Relaxed structures: amorphous Sm0.7Zn0.3O1.35 on 4H-SiC

The learned potential PET-MAD made the insulator by melting and quenching. DFT then relaxed each cell, the stacks only partly.

A periodic stack with two interfaces, and hydrogen caps where the channel is cut (C120H24O66Si120Sm28Zn12), relaxed in r2SCAN:
370
Lattice="9.2284 5.328 0 -9.2284 5.328 0 0 0 44.7972" pbc="T T T"
Si -3.031 5.291 0.011
Si 0.002 5.308 0.005
Si 6.128 5.314 0.043
Si -1.571 7.956 0.041
Si 1.498 8.007 0.015
Si 4.606 7.984 0.012
Si 1.535 2.584 0.053
Si -6.124 5.296 0.095
Si 9.126 5.284 0.06
C -3.068 1.782 0.594
C -1.512 4.415 0.639
C 1.527 4.387 0.612
C 4.589 4.397 0.595
C -3.087 7.061 0.648
C -0.009 7.09 0.631
C 3.054 7.068 0.566
C 1.514 9.768 0.631
C -0.017 1.738 0.653
C -4.592 4.409 0.653
C -6.152 7.068 0.67
C -1.595 9.723 0.688
Si -3.071 1.782 2.5
Si -0.005 1.772 2.523
Si -4.606 4.434 2.528
Si -1.531 4.434 2.513
Si 1.537 4.43 2.506
Si 4.607 4.429 2.497
Si -6.15 7.1 2.535
Si -3.079 7.097 2.518
Si -0.003 7.1 2.517
Si 3.073 7.093 2.493
Si -1.55 9.758 2.541
Si 1.532 9.769 2.522
C -1.538 0.888 3.142
C 1.538 0.888 3.142
C -6.152 3.552 3.142
C -3.076 3.552 3.142
C 0 3.552 3.142
C 3.076 3.552 3.142
C 6.152 3.552 3.142
C -4.614 6.216 3.142
C -1.538 6.216 3.142
C 1.538 6.216 3.142
C 4.614 6.216 3.142
C 0 8.88 3.142
Si -1.538 0.888 5.036
Si 1.538 0.888 5.036
Si -6.152 3.552 5.036
Si -3.076 3.552 5.036
Si 0 3.552 5.036
Si 3.076 3.552 5.036
Si 6.152 3.552 5.036
Si -4.614 6.216 5.036
Si -1.538 6.216 5.036
Si 1.538 6.216 5.036
Si 4.614 6.216 5.036
Si 0 8.88 5.036
C -3.076 1.776 5.666
C 0 1.776 5.666
C 3.076 1.776 5.666
C -7.69 4.44 5.666
C -4.614 4.44 5.666
C -1.538 4.44 5.666
C 1.538 4.44 5.666
C 4.614 4.44 5.666
C 7.69 4.44 5.666
C -3.076 7.104 5.666
C 0 7.104 5.666
C 3.076 7.104 5.666
Si -3.076 1.776 7.554
Si 0 1.776 7.554
Si 3.076 1.776 7.554
Si -7.69 4.44 7.554
Si -4.614 4.44 7.554
Si -1.538 4.44 7.554
Si 1.538 4.44 7.554
Si 4.614 4.44 7.554
Si 7.69 4.44 7.554
Si -3.076 7.104 7.554
Si 0 7.104 7.554
Si 3.076 7.104 7.554
C 0 0 8.178
C -4.614 2.664 8.178
C -1.538 2.664 8.178
C 1.538 2.664 8.178
C 4.614 2.664 8.178
C -6.152 5.328 8.178
C -3.076 5.328 8.178
C 0 5.328 8.178
C 3.076 5.328 8.178
C 6.152 5.328 8.178
C -1.538 7.992 8.178
C 1.538 7.992 8.178
Si 0 0 10.071
Si -4.614 2.664 10.071
Si -1.538 2.664 10.071
Si 1.538 2.664 10.071
Si 4.614 2.664 10.071
Si -6.152 5.328 10.071
Si -3.076 5.328 10.071
Si 0 5.328 10.071
Si 3.076 5.328 10.071
Si 6.152 5.328 10.071
Si -1.538 7.992 10.071
Si 1.538 7.992 10.071
C -3.076 1.776 10.702
C 0 1.776 10.702
C 3.076 1.776 10.702
C -7.69 4.44 10.702
C -4.614 4.44 10.702
C -1.538 4.44 10.702
C 1.538 4.44 10.702
C 4.614 4.44 10.702
C 7.69 4.44 10.702
C -3.076 7.104 10.702
C 0 7.104 10.702
C 3.076 7.104 10.702
H -3.076 1.776 11.772
H 0 1.776 11.772
H 3.076 1.776 11.772
H -7.69 4.44 11.772
H -4.614 4.44 11.772
H -1.538 4.44 11.772
H 1.538 4.44 11.772
H 4.614 4.44 11.772
H 7.69 4.44 11.772
H -3.076 7.104 11.772
H 0 7.104 11.772
H 3.076 7.104 11.772
H -3.076 1.776 15.632
H 0 1.776 15.632
H 3.076 1.776 15.632
H -7.69 4.44 15.632
H -4.614 4.44 15.632
H -1.538 4.44 15.632
H 1.538 4.44 15.632
H 4.614 4.44 15.632
H 7.69 4.44 15.632
H -3.076 7.104 15.632
H 0 7.104 15.632
H 3.076 7.104 15.632
C -3.076 1.776 16.702
C 0 1.776 16.702
C 3.076 1.776 16.702
C -7.69 4.44 16.702
C -4.614 4.44 16.702
C -1.538 4.44 16.702
C 1.538 4.44 16.702
C 4.614 4.44 16.702
C 7.69 4.44 16.702
C -3.076 7.104 16.702
C 0 7.104 16.702
C 3.076 7.104 16.702
Si 0 0 17.333
Si -4.614 2.664 17.333
Si -1.538 2.664 17.333
Si 1.538 2.664 17.333
Si 4.614 2.664 17.333
Si -6.152 5.328 17.333
Si -3.076 5.328 17.333
Si 0 5.328 17.333
Si 3.076 5.328 17.333
Si 6.152 5.328 17.333
Si -1.538 7.992 17.333
Si 1.538 7.992 17.333
C 0 0 19.227
C -4.614 2.664 19.227
C -1.538 2.664 19.227
C 1.538 2.664 19.227
C 4.614 2.664 19.227
C -6.152 5.328 19.227
C -3.076 5.328 19.227
C 0 5.328 19.227
C 3.076 5.328 19.227
C 6.152 5.328 19.227
C -1.538 7.992 19.227
C 1.538 7.992 19.227
Si -3.076 1.776 19.85
Si 0 1.776 19.85
Si 3.076 1.776 19.85
Si -7.69 4.44 19.85
Si -4.614 4.44 19.85
Si -1.538 4.44 19.85
Si 1.538 4.44 19.85
Si 4.614 4.44 19.85
Si 7.69 4.44 19.85
Si -3.076 7.104 19.85
Si 0 7.104 19.85
Si 3.076 7.104 19.85
C -3.076 1.776 21.738
C 0 1.776 21.738
C 3.076 1.776 21.738
C -7.69 4.44 21.738
C -4.614 4.44 21.738
C -1.538 4.44 21.738
C 1.538 4.44 21.738
C 4.614 4.44 21.738
C 7.69 4.44 21.738
C -3.076 7.104 21.738
C 0 7.104 21.738
C 3.076 7.104 21.738
Si -1.538 0.888 22.369
Si 1.538 0.888 22.369
Si -6.152 3.552 22.369
Si -3.076 3.552 22.369
Si 0 3.552 22.369
Si 3.076 3.552 22.369
Si 6.152 3.552 22.369
Si -4.614 6.216 22.369
Si -1.538 6.216 22.369
Si 1.538 6.216 22.369
Si 4.614 6.216 22.369
Si 0 8.88 22.369
C -1.538 0.888 24.262
C 1.538 0.888 24.262
C -6.152 3.552 24.262
C -3.076 3.552 24.262
C 0 3.552 24.262
C 3.076 3.552 24.262
C 6.152 3.552 24.262
C -4.614 6.216 24.262
C -1.538 6.216 24.262
C 1.538 6.216 24.262
C 4.614 6.216 24.262
C 0 8.88 24.262
Si -0.008 1.787 24.866
Si -7.681 4.435 24.863
Si -4.61 4.44 24.881
Si -1.531 4.442 24.918
Si 1.544 4.45 24.878
Si 4.622 4.443 24.903
Si 7.689 4.447 24.872
Si -6.148 7.104 24.884
Si -3.082 7.109 24.883
Si 0.001 7.106 24.881
Si 3.074 7.112 24.893
Si 6.154 7.099 24.899
C -0.012 1.817 26.73
C -7.663 4.446 26.735
C 3.078 1.787 26.769
C -4.589 4.452 26.762
C 1.574 4.484 26.754
C 4.642 4.462 26.812
C 7.711 4.473 26.753
C -3.089 7.137 26.762
C -0.003 7.131 26.762
C 3.074 7.149 26.784
C 6.157 7.1 26.792
C -1.51 4.463 26.854
Si 0.046 0.04 27.267
Si 1.528 2.706 27.314
Si -1.546 8.023 27.336
Si -4.592 2.685 27.4
Si 4.6 2.689 27.429
Si -6.129 5.321 27.354
Si 6.191 5.333 27.444
Si -3.078 5.372 27.388
Si 0.068 5.379 27.417
Si 3.114 5.377 27.391
Si 1.512 8.023 27.404
Si -1.552 2.654 27.456
O 1.467 2.74 28.933
O -9.022 5.425 28.886
O -4.582 2.647 29.035
O -6.126 5.273 29.011
O -3.141 5.451 29.026
O 3.178 5.482 29.029
O -1.578 8.107 28.96
O -1.669 2.599 29.097
O 4.55 2.677 29.084
O 6.317 5.272 29.135
O 0.237 5.472 29.065
O 1.424 8.009 29.072
Zn 1.628 0.953 29.752
Zn -4.717 6.136 29.945
Zn 2.998 7.322 29.858
Zn 8.072 4.955 29.973
Zn -0.176 7.457 30.177
Sm -1.445 4.556 30.288
Sm 2.183 4.144 30.513
Sm 5.889 7 30.716
Sm -3.033 8.387 30.723
O -0.648 9.064 31.303
O 2.001 1.784 31.367
O -1.66 6.59 31.422
O 3.677 7.04 31.616
O -4.451 6.904 31.716
O 0.279 4.301 31.755
O -2.95 3.749 31.861
O -1.235 1.387 31.974
Zn 0.363 2.382 32.104
O 6.001 4.889 32.105
O 2.858 4.235 32.688
Sm -3.023 5.706 33.048
Sm 3.141 8.608 33.229
Sm 3.075 1.938 33.321
Sm -0.778 10.084 33.3
Sm 4.509 5.364 33.633
Sm -1.951 2.685 33.753
O 0.945 2.582 34.021
Sm 1.097 4.946 34.031
O -5.191 5.263 34.03
O 1.268 9.667 33.981
O 5.114 7.66 34.072
O -1.122 4.637 34.402
O 2.503 6.977 34.671
O 4.353 3.184 34.765
O -1.238 1.073 35.039
O -2.98 6.315 35.18
O -1.334 8.868 35.235
Zn -3.084 8.173 35.443
O 5.272 5.418 35.851
Zn -1.822 5.056 36.139
O 1.666 4.492 36.199
Sm 4.492 7.535 36.247
Sm 0.93 8.801 36.167
Sm 0.585 2.117 36.266
Zn 7.269 5.191 36.309
Sm -4.876 5.721 36.284
O -3.345 3.901 36.909
Sm 3.767 4.062 36.898
O -6.16 3.869 36.965
O 2.653 1.786 37.096
O -8.927 5.35 37.244
O -4.073 7.671 37.434
O -0.388 3.364 37.744
O -1.449 5.908 37.789
O 6.94 4.609 38.105
O 0.935 7.666 38.128
O 3.995 6.362 38.228
Sm 0.744 5.372 38.267
Sm -2.3 7.712 38.748
Zn 5.799 5.958 38.912
Sm -2.144 3.871 38.969
Sm 2.927 8.405 39.182
Sm 2.98 1.828 39.308
Sm 8.817 5.418 39.304
O 2.427 4.032 39.418
O -1.959 1.682 39.683
Zn 3.428 5.468 40.144
O -6.629 5.042 40.215
O -4.065 3.5 40.309
O -0.513 5.15 40.297
O -4.007 7.109 40.274
O 0.921 1.839 40.437
O -1.152 8.822 40.478
O 5.214 5.324 40.664
O 2.149 6.824 40.706
Sm 0.92 3.882 41.651
Sm -4.432 5.294 41.71
Sm -0.097 7.136 41.727
Sm -2.979 1.86 41.833
Sm 5.994 3.547 41.886
Sm -7.856 5.731 42.141
Zn 2.986 7.044 42.487
O -1.369 2.693 43.103
O 2.929 5.199 43.07
O 4.545 8.017 43.124
O 1.457 8.085 43.145
O 1.551 2.412 43.209
O -2.937 5.228 43.193
O 0.063 5.364 43.161
O 6.099 5.362 43.207
O -4.626 7.77 43.156
O -1.601 7.935 43.195
O 8.906 5.199 43.251
O -6.04 5.264 43.251
Si -1.489 2.664 44.743
Si 3.045 5.243 44.728
Si -4.627 7.914 44.784

A periodic stack with two interfaces, and hydrogen caps where the channel is cut (C120H24O66Si120Sm28Zn12), relaxed in r2SCAN:
370
Lattice="9.2284 5.328 0 -9.2284 5.328 0 0 0 44.8339" pbc="T T T"
Si -4.572 2.656 0.026
Si -3.026 5.337 0.019
Si 0.048 5.331 0.046
Si -1.49 7.983 0.048
Si 1.523 2.593 0.058
Si 4.601 2.662 0.079
Si -9.187 5.307 0.057
Si -6.085 5.348 0.093
C -3.048 1.768 0.621
C -1.501 4.437 0.619
C 1.563 4.414 0.62
C 4.616 4.445 0.645
C -3.053 7.109 0.633
C 0.06 7.117 0.634
C 3.101 7.106 0.606
C -1.529 9.763 0.621
C -0.02 1.753 0.666
C -7.639 4.447 0.656
C -4.558 4.433 0.651
C -6.14 7.1 0.705
Si -3.068 1.773 2.507
Si -0.009 1.772 2.528
Si 3.076 1.776 2.549
Si -7.681 4.438 2.528
Si -4.601 4.437 2.528
Si -1.533 4.435 2.512
Si 1.545 4.434 2.51
Si 4.613 4.444 2.519
Si 7.688 4.441 2.511
Si -3.073 7.104 2.521
Si 0.015 7.108 2.518
Si 3.078 7.103 2.504
C -1.538 0.888 3.142
C 1.538 0.888 3.142
C -6.152 3.552 3.142
C -3.076 3.552 3.142
C 0 3.552 3.142
C 3.076 3.552 3.142
C 6.152 3.552 3.142
C -4.614 6.216 3.142
C -1.538 6.216 3.142
C 1.538 6.216 3.142
C 4.614 6.216 3.142
C 0 8.88 3.142
Si -1.538 0.888 5.036
Si 1.538 0.888 5.036
Si -6.152 3.552 5.036
Si -3.076 3.552 5.036
Si 0 3.552 5.036
Si 3.076 3.552 5.036
Si 6.152 3.552 5.036
Si -4.614 6.216 5.036
Si -1.538 6.216 5.036
Si 1.538 6.216 5.036
Si 4.614 6.216 5.036
Si 0 8.88 5.036
C -3.076 1.776 5.666
C 0 1.776 5.666
C 3.076 1.776 5.666
C -7.69 4.44 5.666
C -4.614 4.44 5.666
C -1.538 4.44 5.666
C 1.538 4.44 5.666
C 4.614 4.44 5.666
C 7.69 4.44 5.666
C -3.076 7.104 5.666
C 0 7.104 5.666
C 3.076 7.104 5.666
Si -3.076 1.776 7.554
Si 0 1.776 7.554
Si 3.076 1.776 7.554
Si -7.69 4.44 7.554
Si -4.614 4.44 7.554
Si -1.538 4.44 7.554
Si 1.538 4.44 7.554
Si 4.614 4.44 7.554
Si 7.69 4.44 7.554
Si -3.076 7.104 7.554
Si 0 7.104 7.554
Si 3.076 7.104 7.554
C 0 0 8.178
C -4.614 2.664 8.178
C -1.538 2.664 8.178
C 1.538 2.664 8.178
C 4.614 2.664 8.178
C -6.152 5.328 8.178
C -3.076 5.328 8.178
C 0 5.328 8.178
C 3.076 5.328 8.178
C 6.152 5.328 8.178
C -1.538 7.992 8.178
C 1.538 7.992 8.178
Si 0 0 10.071
Si -4.614 2.664 10.071
Si -1.538 2.664 10.071
Si 1.538 2.664 10.071
Si 4.614 2.664 10.071
Si -6.152 5.328 10.071
Si -3.076 5.328 10.071
Si 0 5.328 10.071
Si 3.076 5.328 10.071
Si 6.152 5.328 10.071
Si -1.538 7.992 10.071
Si 1.538 7.992 10.071
C -3.076 1.776 10.702
C 0 1.776 10.702
C 3.076 1.776 10.702
C -7.69 4.44 10.702
C -4.614 4.44 10.702
C -1.538 4.44 10.702
C 1.538 4.44 10.702
C 4.614 4.44 10.702
C 7.69 4.44 10.702
C -3.076 7.104 10.702
C 0 7.104 10.702
C 3.076 7.104 10.702
H -3.076 1.776 11.772
H 0 1.776 11.772
H 3.076 1.776 11.772
H -7.69 4.44 11.772
H -4.614 4.44 11.772
H -1.538 4.44 11.772
H 1.538 4.44 11.772
H 4.614 4.44 11.772
H 7.69 4.44 11.772
H -3.076 7.104 11.772
H 0 7.104 11.772
H 3.076 7.104 11.772
H -3.076 1.776 15.632
H 0 1.776 15.632
H 3.076 1.776 15.632
H -7.69 4.44 15.632
H -4.614 4.44 15.632
H -1.538 4.44 15.632
H 1.538 4.44 15.632
H 4.614 4.44 15.632
H 7.69 4.44 15.632
H -3.076 7.104 15.632
H 0 7.104 15.632
H 3.076 7.104 15.632
C -3.076 1.776 16.702
C 0 1.776 16.702
C 3.076 1.776 16.702
C -7.69 4.44 16.702
C -4.614 4.44 16.702
C -1.538 4.44 16.702
C 1.538 4.44 16.702
C 4.614 4.44 16.702
C 7.69 4.44 16.702
C -3.076 7.104 16.702
C 0 7.104 16.702
C 3.076 7.104 16.702
Si 0 0 17.333
Si -4.614 2.664 17.333
Si -1.538 2.664 17.333
Si 1.538 2.664 17.333
Si 4.614 2.664 17.333
Si -6.152 5.328 17.333
Si -3.076 5.328 17.333
Si 0 5.328 17.333
Si 3.076 5.328 17.333
Si 6.152 5.328 17.333
Si -1.538 7.992 17.333
Si 1.538 7.992 17.333
C 0 0 19.227
C -4.614 2.664 19.227
C -1.538 2.664 19.227
C 1.538 2.664 19.227
C 4.614 2.664 19.227
C -6.152 5.328 19.227
C -3.076 5.328 19.227
C 0 5.328 19.227
C 3.076 5.328 19.227
C 6.152 5.328 19.227
C -1.538 7.992 19.227
C 1.538 7.992 19.227
Si -3.076 1.776 19.85
Si 0 1.776 19.85
Si 3.076 1.776 19.85
Si -7.69 4.44 19.85
Si -4.614 4.44 19.85
Si -1.538 4.44 19.85
Si 1.538 4.44 19.85
Si 4.614 4.44 19.85
Si 7.69 4.44 19.85
Si -3.076 7.104 19.85
Si 0 7.104 19.85
Si 3.076 7.104 19.85
C -3.076 1.776 21.738
C 0 1.776 21.738
C 3.076 1.776 21.738
C -7.69 4.44 21.738
C -4.614 4.44 21.738
C -1.538 4.44 21.738
C 1.538 4.44 21.738
C 4.614 4.44 21.738
C 7.69 4.44 21.738
C -3.076 7.104 21.738
C 0 7.104 21.738
C 3.076 7.104 21.738
Si -1.538 0.888 22.369
Si 1.538 0.888 22.369
Si -6.152 3.552 22.369
Si -3.076 3.552 22.369
Si 0 3.552 22.369
Si 3.076 3.552 22.369
Si 6.152 3.552 22.369
Si -4.614 6.216 22.369
Si -1.538 6.216 22.369
Si 1.538 6.216 22.369
Si 4.614 6.216 22.369
Si 0 8.88 22.369
C -1.538 0.888 24.262
C 1.538 0.888 24.262
C -6.152 3.552 24.262
C -3.076 3.552 24.262
C 0 3.552 24.262
C 3.076 3.552 24.262
C 6.152 3.552 24.262
C -4.614 6.216 24.262
C -1.538 6.216 24.262
C 1.538 6.216 24.262
C 4.614 6.216 24.262
C 0 8.88 24.262
Si -0.007 1.781 24.838
Si 3.089 1.787 24.907
Si -4.623 4.446 24.879
Si -1.553 4.446 24.871
Si 1.542 4.436 24.911
Si 4.607 4.45 24.922
Si 7.677 4.434 24.856
Si -3.078 7.104 24.873
Si -0.001 7.091 24.869
Si 3.068 7.09 24.906
Si 6.133 7.11 24.894
Si 1.547 9.76 24.872
C -0.046 1.773 26.742
C -4.671 4.463 26.728
C -1.592 4.453 26.726
C -3.087 7.122 26.718
C -0.017 7.076 26.715
C 3.082 1.815 26.793
C 1.508 4.414 26.809
C 7.655 4.427 26.785
C 4.603 4.472 26.826
C 3.036 7.083 26.789
C 6.098 7.129 26.777
C 1.535 9.755 26.835
Si 9.201 5.313 27.043
Si -1.604 2.698 27.337
Si -3.155 5.363 27.338
Si 1.502 2.622 27.41
Si -4.694 2.719 27.397
Si -0.057 5.307 27.358
Si -6.135 5.394 27.449
Si 6.136 5.379 27.439
Si -1.535 7.927 27.374
Si 1.481 7.918 27.411
Si -4.562 8.017 27.435
Si 3.032 5.316 27.488
O -3.324 5.447 28.928
O 1.367 2.401 29.016
O -1.573 2.745 28.95
O -4.856 2.831 29
O -0.17 5.277 28.971
O 1.381 7.817 29.034
O -1.448 7.884 28.964
O -6.194 5.512 29.06
O 6.273 5.456 29.079
O -4.405 8.109 29.057
O 2.959 5.274 29.155
Sm -1.969 4.637 30.278
Sm 3.08 3.163 30.382
Sm 2.142 9.406 30.391
Sm 4.803 6.677 30.528
Sm -2.439 9.018 30.469
Sm -0.374 1.819 30.56
Sm 1.045 6.092 30.645
O -0.172 10.218 30.786
O 0.78 3.819 31.184
O 4.714 4.515 31.333
O -2.712 2.705 31.398
O 2.835 7.425 31.485
O -1.093 6.225 31.632
O 3.03 2.456 32.588
O -7.077 4.598 32.601
O -2.158 8.975 32.795
O -0.485 1.724 32.926
Sm -0.15 10.074 33.152
Sm 1.07 3.435 33.365
Sm 4.654 4.076 33.522
Sm -2.558 2.665 33.634
O 2.348 5.369 33.572
Sm -1.689 6.902 33.658
Sm 2.752 7.867 33.712
Sm -5.907 5.942 33.986
O 0.358 7.867 33.999
O -4.614 3.847 34.114
O 5.485 6.195 34.094
O -3.918 7.181 34.215
O -0.552 4.779 34.503
Zn 0.973 5.92 34.865
O 1.637 2.113 35.167
O -7.361 4.678 35.326
O 8.287 5.084 35.321
Zn 6.529 5.737 35.665
O -2.358 2.96 35.925
O 4.16 4.027 35.932
Zn 0.206 1.165 36
Zn -4.255 3.657 36.039
O 2.037 7.029 35.995
O -1.542 6.847 36.22
Zn -1.362 4.743 36.3
Sm 0.3 8.595 36.32
Zn 2.479 3.214 36.508
Sm -3.803 7.488 36.482
O -4.538 5.418 36.751
Zn -6.536 5.257 36.95
Sm 3.524 5.957 37.269
O 5.853 5.782 37.392
O -4.764 2.813 37.732
O -6.223 7.04 37.711
O -0.366 1.355 37.815
O 1.866 4.416 37.919
O -1.11 8.893 38.067
Sm -2.459 2.451 38.233
O -1.46 4.535 38.207
O 1.735 9.471 38.269
O -3.521 7.592 38.746
Sm -1.422 6.709 38.888
Zn -0.059 10.165 38.969
Sm 1.303 2.277 39.105
Zn 3.045 8.32 39.127
Sm 6.139 4.46 39.209
Sm -4.785 5.758 39.297
O 3.047 6.443 39.583
Zn 1.426 5.389 39.672
O 6.307 6.731 40.248
O 0.323 0.646 40.423
O -2.826 5.763 40.565
O 0.033 6.48 40.555
O -6.258 6.776 40.59
O 0.836 3.814 40.666
O -5.439 3.933 40.705
O -1.656 9.217 40.768
O 4.657 4.214 40.861
Sm 4.36 6.45 41.604
Sm -1.176 4.486 41.724
Sm -7.386 4.929 41.778
Sm -3.091 7.793 41.833
Sm 2.769 3.386 41.942
Sm 7.785 5.976 41.887
Zn 0.223 7.199 42.332
Zn -4.453 4.424 42.372
O -1.505 2.68 43.139
O 1.643 8.158 43.135
O -4.532 2.681 43.217
O 3.081 5.339 43.166
O 6.06 5.33 43.182
O -2.962 5.354 43.184
O 0.075 5.409 43.237
O -1.406 7.902 43.245
O 1.454 2.382 43.301
O 4.506 2.65 43.291
O -5.917 5.375 43.3
O 0.126 10.549 43.265
Si -1.515 2.658 44.803
Si 3.087 5.327 44.816
Si 6.139 5.317 44.824
Si 1.599 8.031 44.803
